Relaxed structures: Pnma Ni2Si(100) on Pnma PtSi(011)

3 cells of Ni2Si(100) on 2 of PtSi(011), with [001] along [01-1]; the film is strained by +1.1% and −0.8% in the plane and +0.1% along its normal. The learned potential PET-MAD placed the film on the substrate, for up to three pairs of terminations. DFT then relaxed up to 6 Å on each side of the interface, with the rest of the substrate held and the rest of the film rigid, and the same atoms of each slab alone.

The interface (60 Ni, 32 Pt and 62 Si atoms), relaxed in r2SCAN+rVV10:
154
Lattice="0 6.9418 0 -11.2212 0 0 0 0 38.4" pbc="T T F"
Si -6.581 3.049 7.524
Si -0.97 3.049 7.524
Si -7.446 6.523 7.529
Si -1.835 6.523 7.529
Pt -8.42 1.65 8.337
Pt -2.809 1.65 8.337
Pt -5.614 5.12 8.341
Pt -0.003 5.12 8.341
Pt -5.656 1.035 8.575
Pt -0.045 1.035 8.575
Pt -8.376 4.506 8.571
Pt -2.765 4.506 8.571
Si -10.206 3.086 9.302
Si -4.596 3.086 9.302
Si -9.436 6.557 9.306
Si -3.825 6.557 9.306
Si -7.383 1.318 10.453
Si -1.773 1.318 10.453
Si -6.643 4.788 10.457
Si -1.032 4.788 10.457
Pt -8.416 3.368 11.324
Pt -2.805 3.368 11.324
Pt -5.612 6.839 11.326
Pt -0.002 6.839 11.326
Pt -11.199 2.785 11.588
Pt -5.589 2.785 11.588
Pt -8.439 6.256 11.586
Pt -2.828 6.256 11.586
Si -9.411 1.371 12.461
Si -3.8 1.371 12.461
Si -10.226 4.842 12.461
Si -4.616 4.842 12.461
Si -7.381 3.12 13.508
Si -1.795 3.135 13.535
Si -6.567 6.591 13.529
Si -1.013 6.632 13.541
Pt -8.359 5.179 14.314
Pt -5.626 1.699 14.404
Pt -0.028 1.775 14.424
Pt -2.771 5.165 14.379
Pt -8.395 1.132 14.585
Pt -2.836 1.119 14.628
Pt -11.186 4.644 14.697
Pt -5.577 4.609 14.674
Si -10.169 6.709 15.405
Si -9.43 3.188 15.479
Si -3.824 3.176 15.501
Si -4.588 6.633 15.631
Si -7.374 4.897 16.631
Si -6.587 1.433 16.705
Si -1.855 4.823 16.722
Si -0.937 1.39 16.75
Pt -8.435 0.038 17.227
Pt -2.826 6.931 17.305
Pt -5.581 3.508 17.363
Pt -0.011 6.137 17.391
Pt -2.816 2.807 17.609
Pt -8.464 2.903 17.58
Pt -5.625 6.378 17.823
Pt -0.047 3.333 17.88
Si -9.368 5.023 18.468
Si -10.112 1.315 18.62
Si -4.668 1.541 18.63
Si -3.919 4.542 18.896
Ni -7.705 6.389 19.638
Ni -3.774 6.583 19.709
Ni -0.059 6.608 19.837
Ni -5.667 3.335 20.002
Ni -9.5 3.384 20.03
Ni -1.983 3.392 20.043
Ni -5.721 0.921 20.617
Si -5.79 5.599 20.676
Si -1.928 5.625 20.724
Ni -9.45 0.981 20.779
Si -7.581 2.192 20.82
Ni -1.992 0.95 20.878
Si -9.465 5.633 20.897
Si -0.14 2.184 20.971
Si -3.846 2.182 21.122
Ni -3.849 4.499 21.314
Ni -7.607 4.402 21.392
Ni -0.111 4.446 21.431
Ni -7.574 6.918 22.053
Ni -3.904 6.901 22.112
Ni -0.096 6.901 22.169
Ni -5.758 2.785 22.416
Ni -9.481 2.83 22.464
Ni -1.976 2.857 22.473
Ni -5.736 5.293 22.999
Ni -2.001 5.318 23.045
Ni -9.462 5.297 23.138
Si -9.447 0.648 23.291
Si -5.744 0.622 23.301
Si -2.001 0.648 23.285
Si -7.59 4.06 23.624
Si -3.869 4.078 23.578
Si -0.13 4.085 23.663
Ni -7.598 1.816 23.939
Ni -3.869 1.825 23.912
Ni -0.121 1.825 23.938
Ni -7.581 6.269 24.495
Ni -3.874 6.259 24.499
Ni -0.135 6.279 24.528
Ni -9.467 3.455 24.901
Ni -5.718 3.474 24.872
Ni -2.015 3.471 24.895
Ni -9.473 0.981 25.581
Ni -5.733 0.981 25.581
Ni -1.993 0.981 25.581
Si -9.473 5.654 25.768
Si -5.733 5.654 25.768
Si -1.993 5.654 25.768
Si -7.603 2.183 26.166
Si -3.863 2.183 26.166
Si -0.122 2.183 26.166
Ni -7.603 4.456 26.368
Ni -3.863 4.456 26.368
Ni -0.123 4.456 26.368
Ni -7.604 6.876 26.953
Ni -3.863 6.876 26.953
Ni -0.123 6.876 26.953
Ni -9.474 2.924 27.337
Ni -5.734 2.924 27.337
Ni -1.993 2.924 27.337
Si -9.472 0.655 28.128
Si -5.732 0.655 28.128
Si -1.991 0.655 28.128
Ni -9.473 5.311 28.067
Ni -5.733 5.311 28.067
Ni -1.993 5.311 28.067
Ni -7.603 1.849 28.625
Ni -3.863 1.849 28.625
Ni -0.122 1.849 28.625
Si -7.602 4.142 28.679
Si -3.862 4.142 28.679
Si -0.121 4.142 28.679
Ni -7.603 6.427 29.455
Ni -3.862 6.427 29.455
Ni -0.122 6.427 29.455
Ni -9.474 3.271 29.83
Ni -5.734 3.271 29.83
Ni -1.993 3.271 29.83
Ni -9.474 0.917 30.399
Ni -5.733 0.917 30.399
Ni -1.993 0.917 30.399
Si -9.474 5.567 30.531
Si -5.733 5.567 30.531
Si -1.993 5.567 30.531
Si -7.603 2.142 30.893
Si -3.863 2.142 30.893
Si -0.122 2.142 30.893
Ni -7.603 4.413 30.99
Ni -3.863 4.413 30.99
Ni -0.123 4.413 30.99

The strained slab of Pnma Ni2Si(100) alone (60 Ni and 30 Si atoms), relaxed in r2SCAN+rVV10:
90
Lattice="0 6.9418 0 -11.2212 0 0 0 0 25.6" pbc="T T F"
Ni -7.61 6.648 7.178
Ni -3.869 6.648 7.178
Ni -0.129 6.648 7.178
Ni -9.48 3.314 7.458
Ni -5.739 3.314 7.459
Ni -1.999 3.314 7.459
Si -9.48 5.564 7.906
Si -5.74 5.563 7.905
Si -1.999 5.564 7.906
Si -7.61 2.1 7.975
Si -3.869 2.1 7.981
Si -0.129 2.1 7.976
Ni -9.48 0.902 8.258
Ni -5.74 0.902 8.259
Ni -1.999 0.902 8.259
Ni -7.61 4.407 8.625
Ni -3.869 4.408 8.626
Ni -0.129 4.407 8.625
Ni -7.61 6.86 9.516
Ni -3.869 6.861 9.516
Ni -0.129 6.86 9.516
Ni -9.48 2.802 9.852
Ni -5.739 2.802 9.852
Ni -2 2.802 9.852
Ni -9.48 5.293 10.296
Ni -5.74 5.293 10.296
Ni -1.999 5.293 10.296
Si -9.48 0.624 10.656
Si -5.74 0.624 10.656
Si -1.999 0.624 10.656
Si -7.61 4.037 10.869
Si -3.87 4.038 10.87
Si -0.129 4.038 10.869
Ni -7.61 1.8 11.323
Ni -3.87 1.8 11.323
Ni -0.129 1.8 11.323
Ni -7.61 6.206 11.867
Ni -3.87 6.206 11.867
Ni -0.129 6.206 11.867
Ni -9.48 3.501 12.252
Ni -5.74 3.501 12.252
Ni -1.999 3.501 12.252
Ni -9.48 0.984 12.947
Ni -5.74 0.984 12.947
Ni -1.999 0.984 12.947
Si -9.48 5.658 13.134
Si -5.74 5.658 13.134
Si -1.999 5.658 13.134
Si -7.61 2.187 13.532
Si -3.87 2.187 13.532
Si -0.129 2.187 13.532
Ni -7.61 4.46 13.734
Ni -3.87 4.46 13.734
Ni -0.129 4.46 13.734
Ni -7.611 6.88 14.319
Ni -3.87 6.88 14.319
Ni -0.13 6.88 14.319
Ni -9.481 2.928 14.704
Ni -5.741 2.928 14.704
Ni -2 2.928 14.704
Ni -9.48 5.315 15.433
Ni -5.74 5.315 15.433
Ni -1.999 5.315 15.433
Si -9.479 0.659 15.494
Si -5.739 0.659 15.494
Si -1.998 0.659 15.494
Ni -7.61 1.853 15.991
Ni -3.869 1.853 15.991
Ni -0.129 1.853 15.991
Si -7.609 4.146 16.045
Si -3.869 4.146 16.045
Si -0.128 4.146 16.045
Ni -7.609 6.43 16.822
Ni -3.869 6.43 16.822
Ni -0.129 6.43 16.822
Ni -9.481 3.274 17.197
Ni -5.74 3.274 17.197
Ni -2 3.274 17.197
Ni -9.48 0.92 17.765
Ni -5.74 0.92 17.765
Ni -2 0.92 17.765
Si -9.481 5.57 17.898
Si -5.74 5.57 17.898
Si -2 5.57 17.898
Si -7.61 2.145 18.26
Si -3.87 2.145 18.26
Si -0.129 2.145 18.26
Ni -7.61 4.416 18.356
Ni -3.87 4.416 18.356
Ni -0.129 4.416 18.356

The interface (60 Ni, 32 Pt and 62 Si atoms), relaxed in r2SCAN+rVV10:
154
Lattice="0 6.9418 0 -11.2212 0 0 0 0 38.4" pbc="T T F"
Si -6.581 3.049 7.438
Si -0.97 3.049 7.438
Si -7.446 6.523 7.442
Si -1.835 6.523 7.442
Pt -8.42 1.65 8.251
Pt -2.809 1.65 8.251
Pt -5.614 5.12 8.255
Pt -0.003 5.12 8.255
Pt -5.656 1.035 8.489
Pt -0.045 1.035 8.489
Pt -8.376 4.506 8.485
Pt -2.765 4.506 8.485
Si -10.206 3.086 9.216
Si -4.596 3.086 9.216
Si -9.436 6.557 9.22
Si -3.825 6.557 9.22
Si -7.383 1.318 10.367
Si -1.773 1.318 10.367
Si -6.643 4.788 10.37
Si -1.032 4.788 10.37
Pt -8.416 3.368 11.237
Pt -2.805 3.368 11.237
Pt -5.612 6.839 11.24
Pt -0.002 6.839 11.24
Pt -11.199 2.785 11.501
Pt -5.589 2.785 11.501
Pt -8.439 6.256 11.499
Pt -2.828 6.256 11.499
Si -9.411 1.371 12.375
Si -3.8 1.371 12.375
Si -10.226 4.842 12.375
Si -4.616 4.842 12.375
Si -7.384 3.13 13.428
Si -6.58 6.592 13.447
Si -1.002 6.61 13.45
Si -1.82 3.122 13.46
Pt -8.373 5.2 14.234
Pt -5.612 1.694 14.267
Pt -2.764 5.191 14.312
Pt -0.064 1.696 14.358
Pt -8.433 1.169 14.513
Pt -11.203 4.605 14.539
Pt -2.838 1.148 14.605
Pt -5.538 4.607 14.582
Si -10.182 6.645 15.409
Si -9.415 3.201 15.476
Si -4.571 6.654 15.521
Si -3.765 3.193 15.559
Si -6.573 1.472 16.528
Si -7.351 4.894 16.453
Si -1.789 4.906 16.575
Si -1.017 1.294 16.681
Pt -8.373 0.074 17.136
Pt -11.189 3.363 17.163
Pt -2.915 0.063 17.329
Pt -5.545 3.484 17.258
Pt -11.001 6.239 17.609
Pt -8.339 2.961 17.655
Pt -5.682 6.377 17.66
Pt -2.824 2.904 17.798
Si -10.148 1.456 18.318
Si -4.703 1.525 18.642
Si -8.728 5.199 18.627
Si -4.043 4.937 18.732
Ni -1.744 5.077 18.826
Ni -6.674 4.459 19.521
Ni -10.58 4.4 19.598
Ni -6.615 1.906 19.949
Si -1.312 3.167 20.208
Ni -3.096 1.802 20.26
Si -2.815 6.483 20.324
Si -10.629 6.615 20.328
Si -6.749 6.608 20.291
Ni -10.573 1.937 20.402
Si -8.609 3.088 20.357
Si -4.889 3.078 20.901
Ni -4.797 5.349 20.88
Ni -8.655 5.4 20.897
Ni -1.069 5.283 21.143
Ni -4.944 0.787 21.541
Ni -8.516 0.938 21.48
Ni -1.188 0.834 21.576
Ni -6.896 3.622 21.922
Ni -10.414 3.727 22.019
Ni -2.918 3.672 21.987
Ni -6.738 6.136 22.539
Ni -10.456 6.187 22.633
Ni -2.995 6.16 22.617
Si -10.47 1.511 22.775
Si -6.75 1.464 22.834
Si -3.021 1.501 22.767
Si -4.864 4.932 23.127
Si -8.606 4.923 23.164
Si -1.121 4.949 23.308
Ni -4.892 2.67 23.39
Ni -1.112 2.685 23.443
Ni -8.617 2.663 23.468
Ni -8.591 0.201 23.991
Ni -4.873 0.197 24.002
Ni -1.125 0.234 24.025
Ni -10.453 4.312 24.44
Ni -6.717 4.327 24.39
Ni -3.038 4.305 24.423
Ni -10.478 1.845 25.091
Ni -6.737 1.845 25.091
Ni -2.997 1.845 25.091
Si -10.478 6.519 25.278
Si -6.737 6.519 25.278
Si -2.997 6.519 25.278
Si -8.608 3.048 25.676
Si -4.867 3.048 25.676
Si -1.127 3.048 25.676
Ni -8.608 5.316 25.863
Ni -4.867 5.316 25.863
Ni -1.127 5.316 25.863
Ni -8.608 0.8 26.446
Ni -4.867 0.8 26.446
Ni -1.127 0.8 26.446
Ni -10.479 3.776 26.873
Ni -6.739 3.776 26.873
Ni -2.999 3.776 26.873
Ni -10.476 6.183 27.539
Ni -6.736 6.183 27.539
Ni -2.995 6.183 27.539
Si -10.476 1.518 27.605
Si -6.736 1.518 27.605
Si -2.995 1.518 27.605
Ni -8.607 2.731 28.199
Ni -4.867 2.731 28.199
Ni -1.126 2.731 28.199
Si -8.605 5.009 28.173
Si -4.864 5.009 28.173
Si -1.124 5.009 28.173
Ni -8.605 0.312 28.854
Ni -4.864 0.312 28.854
Ni -1.124 0.312 28.854
Ni -10.476 4.28 29.372
Ni -6.736 4.28 29.372
Ni -2.995 4.28 29.372
Ni -10.476 1.887 29.843
Ni -6.736 1.887 29.843
Ni -2.996 1.887 29.843
Si -10.476 6.626 30.449
Si -6.735 6.626 30.449
Si -2.995 6.626 30.449
Si -8.605 3.112 30.485
Si -4.864 3.112 30.485
Si -1.124 3.112 30.485
Ni -8.605 5.38 30.526
Ni -4.865 5.38 30.526
Ni -1.124 5.38 30.526
Ni -8.607 0.911 31.147
Ni -4.866 0.911 31.147
Ni -1.126 0.911 31.147

The strained slab of Pnma Ni2Si(100) alone (60 Ni and 30 Si atoms), relaxed in r2SCAN+rVV10:
90
Lattice="0 6.9418 0 -11.2212 0 0 0 0 25.6" pbc="T T F"
Ni -10.058 4.586 7.051
Ni -6.318 4.586 7.051
Ni -2.577 4.586 7.051
Ni -10.058 2.104 7.695
Ni -6.318 2.104 7.695
Ni -2.577 2.104 7.695
Si -8.188 3.361 7.666
Si -4.447 3.361 7.666
Si -0.707 3.361 7.666
Si -10.058 6.769 7.685
Si -6.318 6.769 7.685
Si -2.577 6.769 7.685
Ni -8.188 5.567 8.334
Ni -4.447 5.567 8.334
Ni -0.707 5.567 8.334
Ni -8.188 1.037 8.849
Ni -4.448 1.037 8.849
Ni -0.707 1.037 8.849
Ni -10.058 3.942 9.372
Ni -6.318 3.942 9.372
Ni -2.577 3.942 9.372
Ni -10.058 6.403 9.972
Ni -6.318 6.403 9.972
Ni -2.577 6.403 9.972
Si -10.058 1.74 10.082
Si -6.318 1.74 10.082
Si -2.577 1.74 10.082
Si -8.188 5.146 10.535
Si -4.447 5.146 10.535
Si -0.707 5.146 10.535
Ni -8.188 2.89 10.771
Ni -4.447 2.89 10.771
Ni -0.707 2.89 10.771
Ni -8.188 0.438 11.346
Ni -4.447 0.438 11.346
Ni -0.707 0.438 11.346
Ni -10.058 4.535 11.784
Ni -6.318 4.535 11.784
Ni -2.577 4.535 11.784
Ni -10.058 2.058 12.424
Ni -6.318 2.058 12.424
Ni -2.577 2.058 12.424
Si -10.058 6.732 12.611
Si -6.318 6.732 12.611
Si -2.577 6.732 12.611
Si -8.188 3.261 13.009
Si -4.448 3.261 13.009
Si -0.707 3.261 13.009
Ni -8.188 5.529 13.196
Ni -4.448 5.529 13.196
Ni -0.707 5.529 13.196
Ni -8.188 1.013 13.779
Ni -4.448 1.013 13.779
Ni -0.707 1.013 13.779
Ni -10.06 3.989 14.207
Ni -6.319 3.989 14.207
Ni -2.579 3.989 14.207
Si -10.057 1.731 14.938
Si -6.316 1.731 14.938
Si -2.576 1.731 14.938
Ni -10.056 6.396 14.872
Ni -6.316 6.396 14.872
Ni -2.576 6.396 14.872
Ni -8.188 2.944 15.532
Ni -4.447 2.944 15.532
Ni -0.707 2.944 15.532
Si -8.185 5.222 15.506
Si -4.445 5.222 15.506
Si -0.704 5.222 15.506
Ni -8.185 0.525 16.187
Ni -4.445 0.525 16.187
Ni -0.704 0.525 16.187
Ni -10.056 4.493 16.705
Ni -6.316 4.493 16.705
Ni -2.576 4.493 16.705
Ni -10.057 2.1 17.176
Ni -6.316 2.1 17.176
Ni -2.576 2.1 17.176
Si -8.185 3.325 17.818
Si -4.445 3.325 17.818
Si -0.705 3.325 17.818
Si -10.056 6.839 17.782
Si -6.316 6.839 17.782
Si -2.575 6.839 17.782
Ni -8.186 5.593 17.859
Ni -4.445 5.593 17.859
Ni -0.705 5.593 17.859
Ni -8.187 1.125 18.48
Ni -4.447 1.125 18.48
Ni -0.706 1.125 18.48

The interface (60 Ni, 32 Pt and 62 Si atoms), relaxed in r2SCAN+rVV10:
154
Lattice="0 6.9418 0 -11.2212 0 0 0 0 38.4" pbc="T T F"
Si -6.581 3.049 7.412
Si -0.97 3.049 7.412
Si -7.446 6.523 7.417
Si -1.835 6.523 7.417
Pt -8.42 1.65 8.226
Pt -2.809 1.65 8.226
Pt -5.614 5.12 8.229
Pt -0.003 5.12 8.229
Pt -5.656 1.035 8.464
Pt -0.045 1.035 8.464
Pt -8.376 4.506 8.46
Pt -2.765 4.506 8.46
Si -10.206 3.086 9.19
Si -4.596 3.086 9.19
Si -9.436 6.557 9.195
Si -3.825 6.557 9.195
Si -7.383 1.318 10.342
Si -1.773 1.318 10.342
Si -6.643 4.788 10.345
Si -1.032 4.788 10.345
Pt -8.416 3.368 11.212
Pt -2.805 3.368 11.212
Pt -5.612 6.839 11.215
Pt -0.002 6.839 11.215
Pt -11.199 2.785 11.476
Pt -5.589 2.785 11.476
Pt -8.439 6.256 11.474
Pt -2.828 6.256 11.474
Si -9.411 1.371 12.35
Si -3.8 1.371 12.35
Si -10.226 4.842 12.35
Si -4.616 4.842 12.35
Si -7.429 3.136 13.42
Si -1.828 3.138 13.415
Si -6.636 6.598 13.419
Si -1.008 6.625 13.404
Pt -5.67 1.723 14.241
Pt -0.04 1.741 14.267
Pt -8.389 5.183 14.317
Pt -2.791 5.204 14.253
Pt -2.84 1.151 14.544
Pt -11.217 4.635 14.455
Pt -8.473 1.119 14.583
Pt -5.587 4.608 14.552
Si -9.431 3.192 15.427
Si -3.83 3.194 15.439
Si -10.248 6.673 15.419
Si -4.606 6.674 15.399
Si -6.628 1.479 16.504
Si -1.063 1.484 16.535
Si -1.877 4.991 16.519
Si -7.389 4.967 16.559
Pt -0.052 3.579 17.057
Pt -2.854 0.092 17.245
Pt -5.587 3.549 17.326
Pt -8.41 0.078 17.507
Pt -8.358 2.839 17.644
Pt -5.615 6.47 17.557
Pt -0.047 6.468 17.619
Pt -2.838 3.014 17.701
Si -9.479 4.915 18.037
Si -4.592 1.519 18.425
Si -10.366 1.709 18.447
Si -3.726 5.126 18.647
Si -5.752 3.444 19.831
Si -1.65 3.55 19.833
Ni -1.821 5.879 19.77
Si -7.351 0.001 19.932
Si -9.197 3.61 20.044
Ni -5.479 5.69 20.027
Ni -9.304 5.879 19.983
Si -11.183 0.11 20.303
Ni -3.651 2.291 20.292
Ni -7.5 2.221 20.442
Ni -11.052 2.355 20.511
Si -3.633 0.021 20.611
Ni -3.572 4.648 21.083
Ni -11.195 4.781 21.145
Ni -7.403 4.714 21.175
Ni -5.625 0.806 21.451
Ni -9.244 0.746 21.597
Ni -1.734 0.801 21.558
Ni -5.501 3.236 22.103
Ni -1.76 3.229 22.125
Ni -9.272 3.209 22.267
Si -1.806 5.508 22.349
Si -9.257 5.492 22.359
Si -5.517 5.499 22.36
Si -3.644 2.037 22.63
Si -7.384 2.011 22.709
Si -11.136 2.002 22.804
Ni -11.137 6.665 22.982
Ni -7.378 6.682 23.004
Ni -3.673 6.701 22.969
Ni -11.143 4.233 23.62
Ni -7.364 4.212 23.616
Ni -3.647 4.223 23.584
Ni -9.244 1.364 24.012
Ni -5.495 1.42 23.959
Ni -1.82 1.397 23.989
Ni -9.259 5.85 24.638
Ni -5.515 5.871 24.626
Ni -1.781 5.863 24.628
Si -9.258 3.58 24.826
Si -5.51 3.599 24.842
Si -1.783 3.594 24.834
Si -11.129 0.116 25.239
Si -7.389 0.116 25.239
Si -3.648 0.116 25.239
Ni -11.129 2.385 25.426
Ni -7.389 2.385 25.426
Ni -3.648 2.385 25.426
Ni -11.129 4.837 26.064
Ni -7.389 4.837 26.064
Ni -3.648 4.837 26.064
Ni -9.261 0.788 26.43
Ni -5.521 0.788 26.43
Ni -1.78 0.788 26.43
Ni -9.257 3.251 27.071
Ni -5.517 3.251 27.071
Ni -1.777 3.251 27.071
Si -9.257 5.521 27.319
Si -5.517 5.521 27.319
Si -1.776 5.521 27.319
Si -11.127 2.068 27.692
Si -7.387 2.068 27.692
Si -3.646 2.068 27.692
Ni -11.128 6.723 27.924
Ni -7.388 6.723 27.924
Ni -3.647 6.723 27.924
Ni -11.125 4.274 28.487
Ni -7.385 4.274 28.487
Ni -3.645 4.274 28.487
Ni -9.257 1.303 28.794
Ni -5.517 1.303 28.794
Ni -1.776 1.303 28.794
Ni -9.257 5.832 29.595
Ni -5.516 5.832 29.595
Ni -1.776 5.832 29.595
Ni -11.128 2.341 30.06
Ni -7.388 2.341 30.06
Ni -3.647 2.341 30.06
Si -9.257 3.558 30.2
Si -5.517 3.558 30.2
Si -1.776 3.558 30.2
Si -11.127 0.053 30.294
Si -7.387 0.053 30.294
Si -3.647 0.053 30.294
Ni -11.128 4.761 30.84
Ni -7.387 4.761 30.84
Ni -3.647 4.761 30.84
Ni -9.257 1.077 31.107
Ni -5.516 1.077 31.107
Ni -1.776 1.077 31.107

The strained slab of Pnma Ni2Si(100) alone (60 Ni and 30 Si atoms), relaxed in r2SCAN+rVV10:
90
Lattice="0 6.9418 0 -11.2212 0 0 0 0 25.6" pbc="T T F"
Si -9.27 3.477 7.268
Si -5.53 3.477 7.268
Si -1.789 3.477 7.267
Ni -9.27 5.777 7.256
Ni -5.53 5.777 7.256
Ni -1.789 5.777 7.256
Si -11.14 0.024 7.664
Si -7.4 0.024 7.664
Si -3.659 0.024 7.664
Ni -11.14 2.303 7.768
Ni -7.4 2.303 7.768
Ni -3.659 2.303 7.768
Ni -11.14 4.66 8.333
Ni -7.4 4.661 8.333
Ni -3.659 4.66 8.333
Ni -9.27 0.851 8.738
Ni -5.53 0.851 8.738
Ni -1.789 0.851 8.738
Ni -9.27 3.256 9.538
Ni -5.53 3.256 9.538
Ni -1.789 3.256 9.538
Si -9.27 5.535 9.579
Si -5.53 5.535 9.579
Si -1.789 5.535 9.579
Si -11.14 2.045 10.036
Si -7.4 2.045 10.036
Si -3.659 2.045 10.036
Ni -11.14 6.704 10.185
Ni -7.4 6.704 10.185
Ni -3.659 6.704 10.185
Ni -11.14 4.285 10.865
Ni -7.4 4.285 10.865
Ni -3.659 4.285 10.865
Ni -9.27 1.379 11.244
Ni -5.53 1.379 11.244
Ni -1.789 1.379 11.244
Ni -9.27 5.865 11.866
Ni -5.53 5.865 11.866
Ni -1.789 5.865 11.866
Si -9.27 3.592 12.077
Si -5.53 3.592 12.077
Si -1.789 3.592 12.077
Si -11.14 0.112 12.485
Si -7.4 0.112 12.485
Si -3.66 0.112 12.485
Ni -11.14 2.381 12.671
Ni -7.4 2.381 12.671
Ni -3.66 2.381 12.671
Ni -11.14 4.833 13.31
Ni -7.4 4.833 13.31
Ni -3.66 4.833 13.31
Ni -9.272 0.784 13.676
Ni -5.532 0.784 13.676
Ni -1.791 0.784 13.676
Ni -9.269 3.247 14.317
Ni -5.528 3.247 14.317
Ni -1.788 3.247 14.317
Si -9.268 5.517 14.564
Si -5.528 5.517 14.564
Si -1.788 5.517 14.564
Si -11.138 2.064 14.937
Si -7.398 2.064 14.937
Si -3.658 2.064 14.937
Ni -11.139 6.719 15.17
Ni -7.399 6.719 15.17
Ni -3.658 6.719 15.17
Ni -11.137 4.27 15.733
Ni -7.396 4.27 15.733
Ni -3.656 4.27 15.733
Ni -9.268 1.299 16.04
Ni -5.528 1.299 16.04
Ni -1.787 1.299 16.04
Ni -9.268 5.828 16.841
Ni -5.527 5.828 16.841
Ni -1.787 5.828 16.841
Ni -11.139 2.336 17.306
Ni -7.399 2.336 17.306
Ni -3.658 2.336 17.306
Si -9.268 3.554 17.445
Si -5.528 3.554 17.445
Si -1.788 3.554 17.445
Si -11.138 0.049 17.539
Si -7.398 0.049 17.539
Si -3.658 0.049 17.539
Ni -11.139 4.757 18.085
Ni -7.398 4.757 18.085
Ni -3.658 4.757 18.085
Ni -9.268 1.073 18.353
Ni -5.528 1.073 18.353
Ni -1.787 1.073 18.353
